Relaxed structures: amorphous Al70Ba30 oxide

A learned potential made each cell by melting and quenching, and DFT then relaxed it at 0 K.

A cell of the glass, with its volume free (Al30Ba13O58), relaxed in r2SCAN+rVV10:
101
Lattice="11.5512 0 0 0 11.5512 0 0 0 11.5512" pbc="T T T"
Ba 4.786 2.578 0.12
Al 0.427 7.567 0.144
O 1.795 10.755 0.177
O 2.091 7.863 0.522
Al 2.906 9.415 0.506
Ba 10.017 10.377 0.483
O 8.878 8.033 0.567
Al 1.351 0.738 0.999
O 6.111 7.965 1.007
O 9.353 5.292 1.4
O 2.517 1.877 1.465
Ba 1.165 4.073 1.465
O 4.028 5.008 1.836
Al 9.506 7.074 1.836
O 11.221 7.599 1.858
O 5.39 1.161 2.106
O 3.601 9.798 2.054
O 10.327 2.643 2.238
Ba 6.154 10.307 2.236
O 0.295 0.364 2.31
O 7.446 3.259 2.454
Al 9.091 3.826 2.488
Ba 6.4 5.977 2.662
Al 10.441 1.112 3.021
O 1.645 5.825 3.106
O 9.465 11.118 3.129
Al 6.417 2.04 3.203
Al 3.373 5.722 3.318
Al 0.687 7.213 3.329
O 8.712 7.165 3.37
Al 3.33 8.881 3.544
O 4.106 7.315 3.589
Ba 3.36 1.037 3.728
O 1.619 8.589 3.868
O 9.406 4.504 4.125
O 7.061 0.68 4.158
O 5.338 2.66 4.44
Al 8.624 0.131 4.571
O 9.674 1.596 4.622
Al 9.511 6.242 4.628
O 11.113 6.933 4.659
O 4.068 9.997 4.72
O 3.632 4.898 4.864
O 6.449 5.283 5.1
Ba 11.158 9.5 5.179
Al 5.118 4.143 5.314
Al 9.707 3.212 5.378
O 11.296 3.512 5.915
O 8.448 10.714 6.031
O 1.744 10.731 6.113
O 8.794 6.296 6.227
Al 3.475 10.448 6.298
Al 7.523 5.03 6.442
O 8.419 3.48 6.578
Ba 2.752 6.865 6.64
O 4.089 0.536 6.75
Ba 6.507 1.265 6.679
O 10.768 0.214 6.848
O 5.511 3.663 6.971
Al 0.846 0.06 7.292
Al 0.639 3.073 7.284
O 1.678 1.621 7.546
Ba 7.161 8.46 7.457
Al 9.419 10.929 7.537
O 1.619 4.488 7.643
O 3.847 9.317 7.595
O 0.7 7.843 7.837
O 6.787 5.662 7.946
Ba 10.782 5.837 7.946
O 9.895 9.308 8.034
Al 3.381 1.421 8.082
Al 5.279 4.459 8.508
O 11.121 2.899 8.652
O 8.469 0.112 8.786
O 3.912 2.917 8.834
O 3.872 5.524 8.813
Al 11.473 9.027 8.83
O 5.96 10.49 8.806
O 0.758 10.664 8.822
Al 2.678 4.231 8.99
Al 4.281 10.12 9.117
O 3.243 0.139 9.339
Ba 8.537 2.69 9.426
Al 7.281 5.821 9.643
O 6.967 7.501 9.932
Al 7.082 11.3 9.887
O 8.918 5.359 9.965
O 6.142 4.534 10.104
Al 1.664 11.408 10.102
Al 0.285 2.836 10.226
O 6.608 1.335 10.353
O 1.777 3.766 10.399
O 11.38 8.77 10.565
O 3.913 9.342 10.623
O 0.718 1.202 10.848
O 10.511 3.415 11.188
O 11.476 6.003 11.163
O 7.511 10.173 11.196
Al 10.028 5.077 11.283
Ba 4.274 6.665 11.253
Al 7.316 8.408 11.398

A cell of the glass, with its volume free (Al30Ba13O58), relaxed in r2SCAN+rVV10:
101
Lattice="11.3718 0 0 0 11.3718 0 0 0 11.3718" pbc="T T T"
Al 10.871 1.737 0.113
Ba 5.964 3.051 0.143
O 10.425 3.475 0.244
O 7.871 5.007 0.451
Ba 5.096 7.202 0.684
O 1.03 1.261 0.813
Ba 9.16 7.407 0.88
Al 2.748 1.599 1.067
O 4.314 4.854 1.054
O 9.655 0.98 1.248
O 7.986 10.07 1.292
Al 9.749 10.581 1.335
O 1.306 4.808 1.403
O 3.339 0.009 1.52
O 2.981 8.57 1.481
Al 11.123 4.144 1.806
Al 2.942 4.419 2.043
Al 8.082 4.725 2.163
O 9.82 5.268 2.312
O 2.992 2.671 2.446
O 5.445 9.328 2.437
Al 3.753 9.905 2.406
O 7.881 3.023 2.484
Al 9.278 1.984 2.79
Al 6.95 10.122 2.823
O 10.586 10.149 2.79
O 10.843 2.828 2.885
O 7.108 5.917 2.957
Ba 1.417 7.786 3.28
O 10.243 7.666 3.443
O 6.656 0.346 3.524
Ba 0.986 0.833 3.607
O 3.043 5.277 3.589
Al 10.12 6.022 3.944
Ba 5.268 2.769 4.029
O 8.084 9.391 3.982
O 2.885 9.843 3.961
Al 9.867 9.229 4.217
O 9.427 1.239 4.35
O 0.31 5.451 4.368
Al 7.263 5.811 4.732
Ba 4.53 7.314 4.738
Al 1.913 4.979 4.898
O 8.922 5.293 4.957
Al 6.821 0.042 5.234
O 6.047 4.724 5.357
O 1.66 3.384 5.538
O 6.888 7.326 5.477
O 5.92 9.894 5.525
O 10.834 10.376 5.482
Al 9.629 0.29 5.764
Al 7.714 8.857 5.826
O 9.447 8.41 5.953
Ba 10.461 3.69 6.128
O 2.41 6.14 6.089
O 3.638 1.534 6.244
O 6.362 1.462 6.185
O 8.176 10.79 6.192
Ba 2.407 10.338 6.444
Al 2.238 2.408 6.837
O 0.868 8.343 6.795
Al 10.68 9.076 7.033
O 1.076 1.146 7.084
O 9.838 1.369 7.134
Al 5.539 9.464 7.149
Al 5.006 1.252 7.242
O 4.153 8.425 7.161
Al 1.38 6.772 7.353
O 7.032 8.802 7.72
Ba 6.299 4.591 7.835
O 11.279 5.813 7.788
O 5.139 10.976 7.946
Al 11.154 0.844 8.187
O 10.969 10.455 8.301
O 2.464 3.083 8.439
O 8.166 6.302 8.499
Ba 7.791 1.114 8.653
O 5.078 2.214 8.729
Al 9.903 6.494 8.704
Al 3.94 7.67 8.747
O 10.115 8.245 8.736
O 2.389 6.864 8.841
Al 7.035 7.558 8.978
O 5.422 6.747 9.079
O 3.139 0.298 9.534
Al 3.426 2.028 9.452
O 8.097 3.405 9.632
Al 10.032 9.747 9.656
Al 4.6 10.704 9.659
O 10.878 1.38 9.797
O 4.053 9.052 9.852
O 8.554 10.561 9.939
Ba 1.389 4.78 10.111
O 10.133 5.75 10.296
O 7.199 8.28 10.611
Al 9.079 4.368 10.685
O 5.954 11.092 10.676
Al 7.28 10.011 10.977
O 3.403 2.52 11.098
Ba 1.812 9.988 11.086
O 10.557 9.679 11.362

A cell of the glass, with its volume free (Al30Ba12O57), relaxed in r2SCAN+rVV10:
99
Lattice="11.2266 0 0 0 11.2266 0 0 0 11.2266" pbc="T T T"
Al 0.106 9.072 0.066
Ba 2.241 2.394 0.283
O 0.781 7.509 0.298
O 2.916 5.307 0.381
O 8.831 0.435 0.489
O 5.88 5.075 0.453
Ba 5.918 7.834 0.451
O 3.39 8.956 0.547
Al 1.156 5.83 0.563
Al 7.484 4.635 1.012
Al 9.216 10.066 1.052
Al 3.955 10.521 1.122
O 9.127 5.368 1.275
O 5.67 10.771 1.256
Al 4.382 4.976 1.471
O 10.93 9.936 1.566
O 7.979 9.236 2.025
Ba 9.466 2.472 2.171
O 3.933 3.518 2.309
O 0.633 5.673 2.302
O 4.558 6.414 2.406
O 0.805 2.46 2.468
O 7.206 3.993 2.595
Al 10.112 5.927 2.624
Al 6.658 10.287 2.643
O 3.131 10.818 2.66
Ba 1.186 8.186 3
O 7.309 0.696 3.087
O 5.297 8.965 3.061
O 9.921 7.551 3.154
Ba 0.618 0.256 3.558
Al 5.415 7.251 3.629
O 7.205 6.92 3.672
Al 8.548 8.494 3.755
Ba 1.857 4.025 3.923
Al 7.704 5.14 3.86
Al 3.981 9.871 3.855
O 9.461 4.958 3.961
Ba 5.573 2.422 4.072
O 9.528 10.12 4.12
O 7.168 9.783 4.401
Al 8.322 0.216 4.477
O 3.091 8.61 4.589
O 9.553 1.49 4.653
O 6.765 4.482 5.146
O 4.602 10.943 5.089
O 4.736 6.611 5.154
O 0.648 9.555 5.423
O 9.043 8.172 5.722
Al 10.192 9.588 5.725
Al 6.156 10.468 5.672
O 7.112 0.724 5.885
Al 3.402 7.557 5.945
Al 5.794 5.548 6.104
Al 10.049 1.332 6.332
O 0.575 1.468 6.437
Ba 10.068 5.558 6.52
O 1.941 7.056 6.734
O 9.744 10.867 6.82
O 7.024 6.497 6.95
Al 7.73 8.062 6.876
O 6.648 9.452 6.947
Ba 2.391 10.552 6.887
O 4.772 4.582 7.075
O 4.274 8.525 7.064
O 3.143 2.144 7.203
O 0.863 4.211 7.181
O 8.972 2.169 7.442
Al 7.389 1.432 7.522
Al 1.461 2.593 7.451
Al 4.413 3.104 7.934
O 6.018 2.346 8.116
Al 1.429 7.286 8.397
O 8.23 8.534 8.528
O 10.939 7.595 8.62
Al 6.959 9.785 8.649
Al 4.367 8.166 8.733
O 7.46 0.196 8.833
O 9.96 4.643 8.904
Al 0.472 4.35 9.044
Ba 6.791 4.885 9.025
O 2.623 8.595 9.066
O 0.961 2.598 9.181
O 1.776 5.727 9.247
Ba 10.153 0.634 9.45
O 4.575 6.599 9.477
Al 9.452 7.792 9.549
O 5.552 9.232 9.504
O 4.001 3.716 9.561
Al 3.412 5.341 9.844
O 8.613 6.436 10.241
O 0.928 10.229 10.288
Al 2.601 9.777 10.422
Al 9.564 4.947 10.637
O 9.62 9.069 10.784
O 3.415 0.119 10.86
Ba 6.444 1.406 10.897
O 8.23 3.641 10.97
O 0.128 4.634 10.97

A cell of the glass, with its volume free (Al30Ba13O58), relaxed in r2SCAN+rVV10:
101
Lattice="11.4347 0 0 0 11.4347 0 0 0 11.4347" pbc="T T T"
Al 4.111 10.194 0.179
O 4.988 4.216 0.409
Al 6.348 7.938 0.507
O 5.716 9.554 0.605
Al 0.038 4.662 0.77
O 3.229 6.322 1.092
O 10.164 3.573 1.195
Ba 0.456 0.449 1.317
O 0.939 8.07 1.269
Al 5.028 5.733 1.362
Ba 9.797 7.779 1.647
O 3.439 10.921 1.643
O 7.143 3.331 1.67
O 9.777 10.456 1.889
O 6.197 7.018 2.025
Ba 2.79 3.596 2.109
Al 1.819 6.872 2.136
O 0.74 5.393 2.286
O 4.715 1.914 2.624
Al 5.849 3.208 2.832
O 4.943 4.755 2.889
Al 3.703 0.546 3.029
Ba 9.066 2.121 3.09
O 2.169 1.37 3.337
Ba 4.52 8.787 3.31
Al 10.162 10.278 3.604
O 2.387 7.271 3.708
O 0.08 3.12 3.92
O 10.886 8.699 3.899
O 11.085 0.317 4.018
Al 0.577 4.793 4.058
Al 0.808 1.586 4.43
Ba 6.769 5.831 4.381
O 6.546 3.179 4.461
O 2.305 4.668 4.517
O 4.217 11.167 4.482
O 8.796 10.387 4.701
O 10.893 5.851 4.887
O 8.597 7.554 4.899
Al 3.041 6.243 4.997
O 4.683 6.855 5.101
Al 10.382 7.546 5.12
O 6.213 9.397 5.221
Al 7.913 9.094 5.47
O 8.953 2.36 5.588
Al 5.397 10.881 5.764
Al 7.237 2.346 5.864
Ba 3.866 2.705 5.871
O 6.253 0.931 6.057
O 1.309 1.576 6.086
Ba 9.89 0.155 6.614
O 2.467 6.388 6.653
O 10.691 8.138 6.773
Ba 9.867 4.428 7.027
O 8.029 8.969 7.24
O 4.659 10.321 7.309
O 7.065 3.33 7.369
O 4.665 4.895 7.392
Ba 5.455 7.817 7.415
Ba 1.737 8.631 7.542
Al 1.57 1.163 7.752
O 3.318 1.219 8.043
Al 3.069 5.445 8.015
Al 9.497 8.462 8.041
O 0.748 11.097 8.168
Al 6.115 4.563 8.252
O 8.885 1.661 8.433
Al 4.636 0.088 8.587
O 7.021 6.015 8.579
O 0.458 2.275 8.654
O 2.497 3.943 8.697
O 0.308 5.378 8.655
O 6.193 0.814 9.036
Al 7.257 2.204 8.983
O 9.468 6.966 9.064
O 9.904 9.803 9.103
O 3.316 6.713 9.205
Al 10.279 1.97 9.416
Al 0.864 3.902 9.43
O 6.051 3.489 9.64
Al 11.288 10.72 9.646
Al 11.084 6.555 9.735
O 0.679 7.95 9.812
O 10.254 3.646 9.886
Al 7.984 6.48 9.981
O 4.068 11.171 10.206
Ba 3.722 2.464 10.354
O 10.489 0.643 10.486
Ba 7.998 10.878 10.73
O 7.947 2.451 10.782
Al 3.66 7.026 10.852
O 0.971 10.367 10.92
O 7.838 7.917 11.035
O 7.935 5.05 11.065
O 5.344 6.758 11.128
Al 9.138 3.743 11.228
O 1.26 3.815 11.224
Al 1.397 8.741 11.185
O 3.178 8.698 11.171
Al 6.639 3.731 11.389
O 10.743 5.988 11.354
